Relaxed point defects in Pr2SiTeO4 (Pbcm)

Each is one defect in a periodic cell, named by the atoms that it adds and removes. Nearby atoms may have rearranged, and its site needn't be the most stable one. Unless it was free, the lattice is the bulk crystal's, which may come from another functional.

Te in place of one Pr atom (O32Pr15Si8Te9, charge +2, atomic moments summing to 0.6 μB), relaxed in r2SCAN:
64
Lattice="6.3727 -7.2951 0 -6.3727 -7.2951 0 0 0 -11.3019" pbc="T T T"
Si -0.701 -12.695 -11.272
Si 0.701 -9.075 -11.291
Si -0.712 -5.52 -11.299
O 1.766 -10.266 -10.899
O -1.535 -6.847 -10.939
O 4.677 -6.661 -10.909
O 1.674 -3.082 -10.867
O -0.3 -9.03 -9.989
O 0.287 -5.281 -10.012
O -0.332 -1.683 -10.01
O 0.197 -12.524 -9.934
Te -2.741 -4.605 -8.574
Pr 0.712 -10.692 -8.495
Te -3.729 -7.782 -8.472
Pr -0.598 -7.087 -8.51
Pr 5.66 -6.964 -8.494
Pr 0.649 -3.384 -8.464
Te -2.641 -11.412 -8.44
Te 2.641 -7.96 -8.444
O 0.283 -12.619 -6.911
O -0.255 -9.004 -6.911
O 0.258 -5.374 -6.931
O -0.296 -1.66 -6.948
O 1.664 -3.087 -6.064
O 4.649 -6.72 -6.041
O 1.755 -10.389 -5.935
O -1.741 -6.781 -5.902
Pr -2.463 -9.202 -5.751
Pr 3.928 -9.093 -5.674
Pr 2.449 -5.49 -5.653
Si 0.726 -1.816 -5.652
Si -0.738 -12.781 -5.626
Si 0.738 -9.148 -5.604
Pr -3.939 -5.508 -5.634
Si -0.758 -5.508 -5.636
O -1.722 -4.231 -5.269
O -1.726 -11.541 -5.221
O -4.647 -7.889 -5.229
O 1.72 -7.908 -5.177
O -0.309 -1.965 -4.369
O 0.272 -12.925 -4.325
O -0.299 -9.277 -4.318
O 0.272 -5.639 -4.343
Pr -0.634 -3.912 -2.882
Te 2.554 -3.086 -2.858
Pr -0.787 -11.224 -2.826
Pr -5.709 -7.605 -2.78
Pr 0.675 -7.554 -2.785
Te 3.785 -6.847 -2.806
Te 2.57 -10.417 -2.668
Te -2.671 -6.662 -2.709
O 0.324 -12.837 -1.282
O -0.295 -9.254 -1.295
O 0.292 -5.538 -1.31
O -0.361 -2.05 -1.28
Te -3.778 -5.056 -0.621
O -4.726 -7.948 -0.495
O -1.714 -11.488 -0.433
O 1.633 -7.781 -0.371
O -1.788 -4.297 -0.421
Pr -2.511 -9.04 -0.03
Pr 3.892 -8.931 -0.03
Pr 2.475 -5.371 -0.029
Si 0.687 -1.859 -0.005

Te in place of one Pr atom (O32Pr15Si8Te9, charge -2, atomic moments summing to 0.7 μB), loosely relaxed in r2SCAN:
64
Lattice="6.3727 -7.2951 0 -6.3727 -7.2951 0 0 0 -11.3019" pbc="T T T"
Pr 3.922 -9.135 -11.271
Pr 2.428 -5.472 -11.278
O -1.741 -6.725 -11.149
O 1.814 -10.402 -11.013
O 4.658 -6.706 -10.898
O 1.757 -3.007 -10.904
O -0.277 -9.263 -10.184
O 0.328 -5.197 -10.12
O 0.252 -12.569 -10.023
O -0.26 -1.624 -10.002
Te -4.033 -7.568 -8.553
Te -2.605 -11.417 -8.482
Pr 0.736 -10.606 -8.505
Te 2.458 -7.708 -8.465
Pr 5.531 -6.958 -8.482
Te -2.581 -4.016 -8.48
Pr 0.64 -3.45 -8.484
Te -1.366 -7.403 -8.401
O -0.252 -1.635 -6.969
O 0.28 -12.575 -6.95
O 0.338 -5.201 -6.837
O -0.174 -9.393 -6.734
O 4.687 -6.712 -6.065
O 1.775 -3.015 -6.085
O 1.91 -10.453 -5.846
Pr -2.353 -9.147 -5.792
O -1.704 -6.728 -5.81
Si -0.718 -12.752 -5.659
Pr 3.958 -9.142 -5.662
Pr 2.452 -5.491 -5.691
Si 0.777 -1.795 -5.681
Pr -3.862 -5.485 -5.635
Si -0.692 -5.466 -5.619
Si 0.835 -9.279 -5.494
O -4.65 -7.829 -5.281
O -1.719 -11.534 -5.239
O 1.72 -7.932 -5.206
O -1.67 -4.212 -5.213
O 0.3 -12.907 -4.368
O -0.247 -1.962 -4.39
O 0.332 -5.618 -4.315
O -0.236 -9.333 -4.238
Pr -0.748 -11.255 -2.831
Te 2.664 -10.301 -2.786
Pr -5.636 -7.575 -2.839
Pr 0.723 -7.574 -2.826
Te -2.632 -6.652 -2.829
Te 3.809 -6.717 -2.832
Pr -0.69 -3.934 -2.818
Te 2.586 -3.023 -2.841
O -0.264 -9.311 -1.396
O 0.279 -12.908 -1.297
O 0.304 -5.618 -1.333
O -0.281 -1.957 -1.281
O -1.734 -11.522 -0.433
O 1.687 -7.896 -0.43
O -4.677 -7.831 -0.43
O -1.685 -4.205 -0.421
Si 0.77 -9.212 -0.111
Si -0.744 -12.749 -0.01
Pr -2.413 -9.103 -0.004
Pr -3.884 -5.457 -0.049
Si -0.719 -5.475 -0.02
Si 0.749 -1.792 0

Te in place of one Pr atom (O32Pr15Si8Te9, charge -4, atomic moments summing to 0.6 μB), loosely relaxed in r2SCAN:
64
Lattice="6.3727 -7.2951 0 -6.3727 -7.2951 0 0 0 -11.3019" pbc="T T T"
Pr 3.655 -9.319 -11.228
Si 0.408 -8.736 -11.181
O -0.67 -7.22 -11.061
O 4.644 -6.717 -10.906
O 1.712 -3.161 -10.85
O 1.453 -9.993 -10.746
O 0.176 -12.591 -9.956
O -0.387 -1.723 -10.021
O 0.391 -5.363 -9.905
O -0.605 -9.131 -9.826
Pr 0.665 -10.676 -8.611
Pr 5.655 -7.029 -8.579
Pr -0.722 -7.04 -8.51
Pr 0.726 -3.348 -8.525
Te -2.625 -11.567 -8.405
Te -3.785 -7.889 -8.433
Te 2.525 -7.826 -8.425
Te -2.53 -4.097 -8.391
O -0.296 -1.65 -6.951
O 0.291 -12.648 -6.945
O -0.317 -8.98 -6.924
O 0.287 -5.315 -6.936
O -1.713 -6.709 -6.072
O 1.691 -10.389 -6.038
O 4.67 -6.729 -6.035
O 1.679 -3.062 -6.042
Si -0.731 -12.766 -5.655
Si 0.71 -9.147 -5.65
Pr 3.897 -9.115 -5.657
Pr -3.939 -5.475 -5.659
Si -0.733 -5.471 -5.655
Pr 2.455 -5.473 -5.654
Si 0.71 -1.803 -5.657
Pr -2.478 -9.122 -5.645
O -1.707 -11.511 -5.277
O -4.688 -7.851 -5.269
O 1.672 -7.883 -5.268
O -1.719 -4.237 -5.239
O 0.292 -12.88 -4.365
O -0.295 -9.304 -4.355
O 0.287 -5.623 -4.374
O -0.315 -1.975 -4.383
Te 2.571 -10.349 -2.873
Te -2.523 -6.859 -2.924
Te 3.743 -6.672 -2.911
Te 2.536 -3.118 -2.885
Pr 0.726 -7.595 -2.784
Pr -0.72 -3.91 -2.797
Pr -0.725 -11.218 -2.73
Pr -5.71 -7.564 -2.696
O -0.604 -1.819 -1.482
O 0.176 -12.943 -1.35
O 0.391 -5.582 -1.404
O -0.387 -9.225 -1.287
O -4.919 -8.249 -0.561
O 1.711 -7.788 -0.461
O -1.731 -11.523 -0.4
O -0.673 -3.728 -0.245
Pr -2.719 -8.927 -0.076
Si 0.409 -2.211 -0.128
Si -0.718 -12.767 -0.002
Te -3.097 -5.474 -0.008
Si -0.552 -5.474 -0.003
Pr 2.534 -5.476 -0.002

Te in place of one Si atom (O32Pr16Si7Te9, charge +2), loosely relaxed in r2SCAN:
64
Lattice="6.3727 -7.2951 0 -6.3727 -7.2951 0 0 0 -11.3019" pbc="T T T"
Si -0.731 -12.761 -11.281
Pr -2.494 -9.158 -11.28
Si 0.672 -9.111 -11.294
Pr 3.834 -9.011 -11.278
Pr -4.019 -5.523 -11.291
Si 0.684 -1.853 -11.28
Te -0.789 -5.087 -11.156
O 1.644 -10.364 -10.925
O -1.71 -6.702 -10.885
O 4.669 -6.706 -10.874
O 1.649 -3.116 -10.873
O 0.298 -12.62 -10.001
O -0.332 -8.964 -9.992
O -0.322 -1.685 -9.988
O 0.537 -5.474 -9.855
Te -2.475 -4.196 -8.617
Te -2.522 -11.498 -8.466
Pr 0.71 -10.661 -8.489
Te -3.775 -7.828 -8.475
Pr 5.672 -7.003 -8.456
Te 2.608 -7.909 -8.434
Pr -0.643 -7.086 -8.382
Pr 0.811 -3.323 -8.405
O 0.336 -12.596 -6.924
O -0.244 -9.042 -6.887
O 0.36 -5.339 -6.939
O -0.253 -1.659 -6.936
O -1.639 -6.748 -6.054
O 4.708 -6.721 -6.053
O 1.731 -3.069 -6.035
O 1.806 -10.402 -5.923
Pr 3.954 -9.083 -5.677
Pr -3.864 -5.527 -5.651
Si -0.673 -5.487 -5.669
Si 0.767 -1.806 -5.65
Si -0.69 -12.768 -5.64
Pr -2.438 -9.156 -5.628
Si 0.779 -9.166 -5.603
Pr 2.51 -5.494 -5.647
O -1.65 -4.225 -5.317
O -1.687 -11.538 -5.22
O -4.623 -7.871 -5.237
O 1.73 -7.902 -5.194
O 0.326 -5.632 -4.362
O -0.275 -1.948 -4.375
O 0.315 -12.939 -4.344
O -0.216 -9.341 -4.296
Pr -0.676 -3.891 -2.979
Te 2.493 -10.561 -2.937
Pr -0.778 -11.284 -2.806
Pr -5.647 -7.598 -2.813
Pr 0.684 -7.572 -2.793
Te 3.814 -6.838 -2.8
Te -2.563 -6.716 -2.803
Te 2.577 -3.089 -2.822
O -2.661 -3.736 -1.363
O 0.281 -12.929 -1.271
O -0.34 -9.265 -1.284
O 0.389 -5.504 -1.331
O -0.333 -2.059 -1.258
O -1.7 -11.517 -0.391
O -4.711 -7.906 -0.398
O 1.655 -7.861 -0.402
Pr 2.542 -5.472 -0.013

Te in place of one Si atom (O32Pr16Si7Te9, charge +1, atomic moments summing to 0.6 μB), loosely relaxed in r2SCAN:
64
Lattice="6.3727 -7.2951 0 -6.3727 -7.2951 0 0 0 -11.3019" pbc="T T T"
Si 0.726 -1.85 -11.29
O 1.638 -10.381 -10.957
Te -0.674 -4.913 -10.978
O 4.673 -6.738 -10.935
O 1.737 -3.084 -10.883
O -1.674 -6.495 -10.722
O 0.285 -12.646 -10.024
O -0.333 -8.963 -10.026
O -0.281 -1.695 -10.005
O 0.783 -5.683 -9.71
Pr 0.601 -10.719 -8.487
Te 2.758 -8.237 -8.521
Te -3.738 -7.813 -8.498
Pr 5.716 -7.069 -8.491
Te 3.808 -4.366 -8.459
Te -2.62 -4.107 -8.485
Pr -0.609 -7.086 -8.406
Pr 0.824 -3.366 -8.427
O -0.319 -9.005 -6.954
O 0.308 -12.654 -6.936
O 0.327 -5.312 -6.906
O -0.273 -1.685 -6.942
O 1.681 -10.373 -6.09
O -1.699 -6.704 -6.058
O 1.733 -3.049 -6.052
O 4.65 -6.726 -6.048
Si -0.724 -12.789 -5.654
Si 0.722 -9.12 -5.668
Si 0.737 -1.811 -5.653
Pr -2.469 -9.072 -5.601
Pr 3.907 -9.055 -5.589
Si -0.72 -5.466 -5.649
Pr -3.921 -5.435 -5.607
Pr 2.477 -5.408 -5.543
O 1.676 -7.832 -5.346
O -1.704 -4.215 -5.271
O -1.675 -11.521 -5.245
O -4.668 -7.857 -5.249
O 0.29 -12.948 -4.356
O -0.308 -9.236 -4.379
O -0.285 -1.971 -4.366
O 0.272 -5.622 -4.336
Te 2.468 -10.329 -2.957
Pr -0.79 -3.932 -2.904
Pr -0.716 -11.248 -2.847
Pr -5.647 -7.623 -2.826
Pr 0.669 -7.569 -2.819
Te -2.56 -6.784 -2.808
Te 3.8 -6.804 -2.836
Te 2.572 -3.128 -2.844
O 0.28 -12.939 -1.312
O -0.349 -9.246 -1.307
O -0.283 -2.047 -1.283
O 0.328 -5.431 -1.25
O -2.129 -4.149 -0.784
O -1.679 -11.509 -0.399
O -4.679 -7.9 -0.422
O 1.655 -7.866 -0.436
Pr 3.843 -9.055 -0.202
Si -0.728 -12.78 -0.015
Pr -2.481 -9.117 -0.03
Si 0.681 -9.119 -0.021
Pr -3.981 -5.476 -0.045
Pr 2.538 -5.474 -0.04

Pr in place of one O atom (O31Pr17Si8Te8, charge +1, atomic moments summing to 1.2 μB), loosely relaxed in r2SCAN:
64
Lattice="6.3727 -7.2951 0 -6.3727 -7.2951 0 0 0 -11.3019" pbc="T T T"
O 1.759 -10.336 -10.921
O 4.725 -6.774 -10.898
O 1.716 -3.079 -10.827
Pr -2.361 -9.869 -10.113
O 0.285 -5.369 -10.068
O 0.307 -12.58 -10.022
O -0.152 -8.899 -10.005
O -0.209 -1.635 -10.018
Te -2.525 -4.286 -8.595
Pr 0.846 -10.649 -8.465
Te 2.666 -8.017 -8.493
Pr 5.721 -7.05 -8.479
Pr 0.658 -3.384 -8.482
Te -3.768 -7.772 -8.402
Pr -0.588 -6.964 -8.426
Te 3.584 -4.695 -8.263
O 0.27 -12.585 -6.981
O -0.283 -8.998 -6.963
O 0.333 -5.297 -6.923
O -0.281 -1.681 -6.948
O 1.725 -10.355 -6.051
O -1.651 -6.705 -6.064
O 1.732 -3.051 -6.053
O 4.707 -6.732 -5.998
Pr -3.911 -5.458 -5.817
Si -0.719 -12.745 -5.664
Si 0.735 -9.11 -5.663
Si -0.722 -5.421 -5.66
Si 0.744 -1.812 -5.661
Pr -2.455 -9.083 -5.638
Pr 3.925 -9.077 -5.623
Pr 2.457 -5.409 -5.478
O -1.701 -4.161 -5.352
O -1.686 -11.487 -5.264
O -4.671 -7.846 -5.254
O 1.692 -7.84 -5.274
O 0.33 -12.862 -4.395
O -0.282 -9.237 -4.365
O -0.271 -1.955 -4.366
O 0.276 -5.564 -4.348
Te -2.693 -6.342 -3.08
Pr -0.666 -11.228 -2.855
Pr -5.673 -7.534 -2.874
Pr 0.813 -7.55 -2.877
Te 2.619 -10.264 -2.815
Te 3.851 -6.709 -2.819
Pr -0.643 -3.859 -2.802
Te 2.637 -3.021 -2.846
O 0.335 -5.588 -1.351
O 0.298 -12.881 -1.316
O -0.161 -9.258 -1.344
O -0.2 -1.95 -1.294
Pr -2.291 -8.197 -0.953
O -4.661 -7.778 -0.458
O -1.635 -4.156 -0.452
O -1.715 -11.59 -0.363
O 1.779 -7.836 -0.421
Si -0.796 -5.548 -0.064
Pr -3.923 -5.257 -0.123
Si -0.702 -12.813 -0.003
Si 0.817 -9.08 -0.027
Pr 4.01 -9.102 -0.014
Pr 2.418 -5.534 -0.041
Si 0.822 -1.786 -0.004

Pr in place of one O atom (O31Pr17Si8Te8, charge +3), loosely relaxed in r2SCAN:
64
Lattice="6.3727 -7.2951 0 -6.3727 -7.2951 0 0 0 -11.3019" pbc="T T T"
Si -0.664 -12.73 -11.181
O -4.59 -7.647 -11.189
Si 0.792 -1.681 -11.191
O 1.714 -10.347 -11.007
O -1.723 -6.618 -10.977
O 4.628 -6.693 -10.936
O 1.728 -2.979 -10.929
O -0.285 -8.93 -10.109
O 0.289 -5.266 -10.033
O -0.205 -1.538 -9.875
Pr -4.85 -6.826 -8.758
Pr 0.356 -10.653 -8.469
Te 2.376 -8.285 -8.488
Pr -0.628 -6.979 -8.499
Te 3.474 -4.692 -8.503
Te -2.904 -4.541 -8.536
Pr 0.651 -3.417 -8.472
Te -2.96 -8.911 -8.425
Pr 4.972 -7.206 -8.449
O 0.251 -12.783 -7.049
O -0.219 -1.56 -7.036
O -0.297 -8.937 -6.86
O 0.261 -5.293 -6.946
O 1.673 -10.392 -5.993
O -1.754 -6.651 -6.01
O 4.573 -6.722 -6.009
O 1.696 -3.038 -6.037
Si -0.756 -12.786 -5.711
Si -0.75 -5.422 -5.653
Si 0.763 -1.747 -5.719
Si 0.736 -9.119 -5.603
Pr 3.885 -9.017 -5.485
Pr 2.436 -5.345 -5.534
O -1.677 -11.48 -5.37
Pr -2.41 -8.977 -5.416
O -4.633 -7.758 -5.443
Pr -3.891 -5.296 -5.434
O -1.682 -4.126 -5.282
O 1.707 -7.855 -5.223
O 0.258 -12.9 -4.408
O 0.261 -5.571 -4.35
O -0.25 -1.866 -4.411
O -0.257 -9.263 -4.287
Te 2.6 -10.373 -2.856
Pr -5.706 -7.51 -2.901
Pr -0.719 -11.246 -2.798
Pr 0.731 -7.545 -2.836
Te -2.583 -6.757 -2.835
Te 3.83 -6.743 -2.838
Pr -0.629 -3.876 -2.839
Te 2.553 -3.062 -2.813
O -0.249 -9.234 -1.372
O 0.285 -12.921 -1.288
O 0.298 -5.561 -1.334
O -0.17 -1.738 -1.221
O -1.656 -11.47 -0.372
O 1.719 -7.818 -0.449
Pr -3.845 -5.19 -0.379
O -1.611 -4.079 -0.435
Pr -2.385 -8.953 -0.192
Pr 3.92 -8.941 -0.208
Pr 2.485 -5.315 -0.152
Si 0.756 -9.086 -0.065
Si -0.709 -5.395 -0.031

Pr in place of one O atom (O31Pr17Si8Te8, charge +5), loosely relaxed in r2SCAN:
64
Lattice="6.3727 -7.2951 0 -6.3727 -7.2951 0 0 0 -11.3019" pbc="T T T"
Si 0.123 -4.403 -11.297
Pr -2.705 -9.716 -11.227
Pr 3.857 -9.294 -11.234
Pr 2.649 -5.952 -11.153
O 1.235 -3.209 -11.058
O 1.566 -10.441 -10.888
O 4.782 -6.938 -10.939
O -0.455 -8.89 -10.105
O 0.257 -12.672 -10.049
O 0.362 -5.384 -10.003
O -0.335 -1.677 -9.935
Te -3.572 -7.816 -8.768
Te -2.63 -11.565 -8.567
Te -2.532 -4.349 -8.611
Pr 0.69 -10.721 -8.466
Te 2.562 -7.972 -8.549
Pr 5.643 -7.02 -8.457
Pr 0.701 -3.317 -8.303
Pr -0.526 -7.05 -8.13
O 0.313 -12.626 -6.979
O -0.296 -9.081 -6.935
O 0.34 -5.261 -6.851
O -0.238 -1.593 -6.946
O 1.777 -10.404 -6.081
O 4.642 -6.69 -6.096
O 1.749 -2.992 -6.086
O -1.629 -6.725 -5.964
Si -0.714 -12.769 -5.691
Si 0.756 -9.211 -5.668
Pr -3.892 -5.421 -5.655
Si 0.782 -1.739 -5.657
Pr -2.442 -9.124 -5.633
Pr 3.927 -9.037 -5.611
Si -0.696 -5.436 -5.576
Pr 2.514 -5.386 -5.558
O -1.685 -11.508 -5.3
O 1.682 -7.9 -5.32
O -4.586 -7.803 -5.291
O -1.687 -4.194 -5.226
O 0.3 -12.928 -4.4
O -0.249 -9.337 -4.369
O -0.259 -1.916 -4.393
O 0.324 -5.603 -4.298
Pr 0.833 -7.656 -3.028
Pr -0.775 -11.3 -2.892
Pr -5.667 -7.569 -2.881
Te 3.805 -6.82 -2.86
Pr -0.686 -3.847 -2.937
Te 2.562 -3.039 -2.885
Te 2.538 -10.476 -2.74
Te -2.475 -6.736 -2.699
O 0.299 -12.97 -1.329
O -0.542 -9.338 -1.274
O -0.44 -1.86 -1.301
O 0.589 -5.363 -1.25
O -1.791 -11.772 -0.456
O 1.354 -7.892 -0.472
O -4.681 -7.92 -0.406
O -1.437 -4.184 -0.337
Pr -0.972 -6.898 -0.167
Si 0.573 -9.281 -0.063
Si -0.717 -12.92 -0.048
Pr -4.083 -5.429 -0.025
Si 0.532 -1.648 -0.01

Pr in place of one O atom (O31Pr17Si8Te8, charge -1), loosely relaxed in r2SCAN:
64
Lattice="6.3727 -7.2951 0 -6.3727 -7.2951 0 0 0 -11.3019" pbc="T T T"
Si -0.646 -12.815 -11.166
O 4.604 -6.795 -11.07
O 1.721 -10.278 -10.965
O -1.736 -6.657 -10.964
O 1.765 -3.085 -10.969
O -0.321 -8.902 -10.1
O 0.281 -5.293 -10.062
O -0.349 -1.908 -10.098
Pr -5.201 -6.212 -8.77
Pr 5.162 -7.422 -8.575
Pr 0.694 -10.45 -8.49
Te 2.259 -7.744 -8.459
Pr -0.82 -6.928 -8.491
Te 3.866 -4.511 -8.536
Te -2.674 -4.227 -8.527
Pr 0.745 -3.435 -8.499
Te -3.392 -8.531 -8.416
O 0.259 -5.267 -6.932
O -0.302 -1.838 -6.907
O 0.412 -12.347 -6.762
O -0.336 -8.917 -6.832
O 4.753 -6.705 -6.056
O 1.809 -10.222 -6.019
O -1.767 -6.622 -6.036
O 1.764 -3.094 -5.962
Pr 2.479 -5.443 -5.683
Si 0.757 -1.844 -5.655
Si -0.702 -12.719 -5.632
Si 0.743 -9.063 -5.607
Pr 3.948 -9.002 -5.586
Si -0.743 -5.412 -5.645
Pr -2.435 -9.045 -5.476
Pr -3.897 -5.271 -5.468
O -4.683 -7.832 -5.332
O -1.726 -11.512 -5.213
O 1.67 -7.785 -5.194
O -1.684 -4.143 -5.219
O 0.28 -5.583 -4.362
O 0.279 -12.907 -4.298
O -0.243 -9.285 -4.297
O -0.248 -1.945 -4.337
Te 2.586 -10.386 -2.858
Te -2.558 -6.786 -2.857
Te 3.802 -6.761 -2.897
Pr -0.742 -11.281 -2.751
Pr -5.663 -7.559 -2.833
Pr 0.73 -7.554 -2.841
Pr -0.668 -3.907 -2.842
Te 2.575 -3.075 -2.794
O 0.284 -12.949 -1.329
O -0.29 -9.254 -1.347
O 0.302 -5.607 -1.339
O -0.227 -1.934 -1.345
O 1.684 -7.819 -0.486
O -1.642 -4.169 -0.498
O -1.671 -11.567 -0.414
Pr -3.881 -5.275 -0.264
O -4.689 -7.816 -0.206
Pr -2.45 -9.075 -0.079
Si 0.72 -9.06 -0.058
Pr 3.922 -9.08 -0.086
Pr 2.516 -5.455 -0.056
Si -0.717 -5.443 -0.05
Si 0.749 -1.852 -0.01

Pr in place of one O atom (O31Pr17Si8Te8, charge -3), loosely relaxed in r2SCAN:
64
Lattice="6.3727 -7.2951 0 -6.3727 -7.2951 0 0 0 -11.3019" pbc="T T T"
Pr 3.937 -9.068 -11.301
Si -0.577 -12.755 -11.07
O 1.725 -10.262 -10.999
O -1.733 -6.654 -10.972
O 4.654 -6.742 -11.017
O 1.763 -3.102 -10.969
O -0.324 -8.884 -10.119
O 0.298 -5.311 -10.065
O -0.285 -1.852 -10.082
Pr -5.04 -6.211 -8.841
Pr 5.247 -7.313 -8.572
Te -2.614 -4.098 -8.571
Pr 0.571 -10.492 -8.497
Te 2.287 -7.783 -8.464
Pr -0.858 -6.918 -8.48
Te 3.779 -4.503 -8.511
Pr 0.74 -3.443 -8.491
Te -3.377 -8.581 -8.383
O 0.247 -5.273 -6.923
O -0.273 -1.822 -6.9
O 0.269 -12.283 -6.826
O -0.348 -8.915 -6.8
O -1.746 -6.655 -6.053
O 1.787 -10.261 -6.017
O 4.716 -6.709 -6.04
O 1.744 -3.122 -5.93
Pr 3.932 -9.076 -5.677
Pr 2.456 -5.477 -5.699
Pr -3.967 -5.39 -5.678
Si -0.75 -12.706 -5.643
Si 0.743 -9.092 -5.598
Si -0.761 -5.425 -5.639
Si 0.751 -1.868 -5.623
Pr -2.431 -9.066 -5.443
O -1.777 -11.515 -5.185
O -4.68 -7.884 -5.248
O 1.671 -7.809 -5.193
O -1.71 -4.168 -5.232
O 0.268 -5.59 -4.36
O 0.26 -12.917 -4.34
O -0.231 -9.31 -4.278
O -0.279 -1.963 -4.327
Te -2.557 -6.766 -2.876
Te 3.8 -6.733 -2.874
Te 2.628 -10.322 -2.834
Pr 0.745 -7.552 -2.841
Pr -5.663 -7.546 -2.821
Pr -0.71 -3.905 -2.833
Te 2.56 -3.089 -2.776
Pr -0.728 -11.29 -2.737
O -0.279 -9.231 -1.356
O 0.279 -12.925 -1.321
O 0.301 -5.606 -1.346
O -0.237 -1.932 -1.337
O 1.683 -7.789 -0.475
O -1.614 -4.154 -0.475
O -1.651 -11.533 -0.389
O -4.628 -7.871 -0.305
Pr -3.909 -5.271 -0.285
Pr -2.439 -9.078 -0.091
Si 0.73 -9.043 -0.063
Pr 2.555 -5.451 -0.044
Si -0.707 -5.444 -0.048
Si 0.771 -1.858 -0.027

Pr in place of one O atom (O31Pr17Si8Te8, charge +2, atomic moments summing to 0.6 μB), loosely relaxed in r2SCAN:
64
Lattice="6.3727 -7.2951 0 -6.3727 -7.2951 0 0 0 -11.3019" pbc="T T T"
Si -0.698 -12.808 -11.28
Pr 3.996 -9.105 -11.3
Pr 2.418 -5.588 -11.285
Si 0.815 -1.81 -11.296
O 1.728 -10.351 -10.902
O 4.709 -6.757 -10.875
O 1.661 -3.139 -10.823
Pr -2.502 -9.789 -10.215
O 0.267 -5.415 -10.059
O 0.318 -12.604 -9.994
O -0.236 -8.953 -10.008
O -0.211 -1.627 -10.014
Te -2.53 -4.263 -8.586
Pr 0.808 -10.647 -8.453
Te 2.63 -7.945 -8.491
Pr 5.704 -7.045 -8.473
Pr 0.625 -3.392 -8.465
Te -3.776 -7.749 -8.378
Pr -0.609 -6.992 -8.415
Te 3.677 -4.546 -8.266
O 0.27 -12.587 -6.983
O -0.28 -1.672 -6.954
O -0.283 -8.996 -6.945
O 0.341 -5.319 -6.933
O 1.723 -3.061 -6.073
O 1.725 -10.356 -6.048
O -1.65 -6.707 -6.047
O 4.696 -6.72 -6.008
Pr -3.91 -5.471 -5.867
Si -0.713 -12.749 -5.662
Pr -2.448 -9.106 -5.65
Si -0.709 -5.425 -5.658
Si 0.75 -1.815 -5.67
Si 0.739 -9.111 -5.648
Pr 3.93 -9.094 -5.638
Pr 2.471 -5.425 -5.521
O -1.681 -4.156 -5.365
O -4.654 -7.857 -5.259
O 1.71 -7.846 -5.269
O -1.668 -11.488 -5.247
O 0.341 -12.878 -4.399
O -0.266 -1.95 -4.373
O -0.273 -9.226 -4.343
O 0.292 -5.566 -4.35
Te -2.764 -6.181 -3.123
Pr -0.631 -11.249 -2.854
Pr -5.683 -7.538 -2.909
Pr 0.876 -7.523 -2.893
Te 2.643 -3.07 -2.876
Te 2.633 -10.236 -2.791
Te 3.861 -6.683 -2.796
Pr -0.62 -3.841 -2.799
O 0.342 -5.603 -1.359
O 0.318 -12.932 -1.277
O -0.192 -9.246 -1.337
O -0.189 -1.904 -1.294
Pr -2.275 -8.182 -1.216
O -4.497 -7.904 -0.373
O 1.747 -7.853 -0.396
O -1.616 -4.145 -0.442
O -1.681 -11.556 -0.325
Si -0.79 -5.55 -0.079
Si 0.78 -9.097 -0.005
Pr -3.914 -5.291 -0.044

Pr in place of one O atom (O31Pr17Si8Te8, charge +4, atomic moments summing to 0.6 μB), loosely relaxed in r2SCAN:
64
Lattice="6.3727 -7.2951 0 -6.3727 -7.2951 0 0 0 -11.3019" pbc="T T T"
Pr -2.711 -9.675 -11.278
Pr 3.843 -9.306 -11.226
Pr 2.657 -5.95 -11.156
O 1.219 -3.199 -11.076
O 1.608 -10.482 -10.899
O 4.787 -6.935 -10.944
O -0.41 -8.97 -10.092
O 0.259 -12.674 -10.049
O 0.394 -5.356 -9.976
O -0.352 -1.678 -9.937
Te -3.579 -7.824 -8.801
Te -2.637 -11.556 -8.569
Te -2.536 -4.291 -8.567
Pr 0.694 -10.714 -8.466
Te 2.572 -7.955 -8.542
Pr 5.649 -7.017 -8.465
Pr 0.696 -3.318 -8.319
Pr -0.542 -7.027 -8.159
O 0.315 -12.626 -6.977
O -0.243 -1.589 -6.951
O -0.296 -9.067 -6.934
O 0.334 -5.249 -6.845
O 1.763 -10.389 -6.069
O 4.644 -6.69 -6.098
O 1.747 -2.985 -6.097
O -1.644 -6.714 -5.968
Si -0.716 -12.766 -5.694
Si 0.749 -9.185 -5.66
Si 0.776 -1.737 -5.664
Pr -2.443 -9.11 -5.641
Pr 3.92 -9.042 -5.606
Pr -3.891 -5.409 -5.629
Si -0.702 -5.436 -5.574
Pr 2.503 -5.393 -5.554
O -1.686 -11.505 -5.307
O 1.677 -7.88 -5.314
O -4.594 -7.798 -5.304
O -1.687 -4.19 -5.22
O 0.295 -12.926 -4.4
O -0.264 -9.32 -4.368
O -0.26 -1.918 -4.398
O 0.318 -5.602 -4.296
Pr 0.786 -7.647 -2.975
Pr -0.767 -11.294 -2.893
Pr -5.66 -7.568 -2.879
Te 3.799 -6.812 -2.869
Pr -0.701 -3.862 -2.929
Te 2.554 -3.038 -2.909
Te 2.546 -10.452 -2.761
Te -2.514 -6.723 -2.698
O 0.312 -12.963 -1.328
O -0.497 -9.374 -1.285
O 0.616 -5.355 -1.257
O -0.467 -1.861 -1.311
O -1.783 -11.77 -0.465
O 1.406 -7.941 -0.45
O -4.724 -7.92 -0.421
O -1.429 -4.193 -0.318
Si -0.712 -12.916 -0.052
Si 0.601 -9.327 -0.065
Pr -0.951 -6.942 -0.088
Pr -4.054 -5.488 -0.012
Si 0.131 -4.427 0.001
Si 0.505 -1.659 -0.02
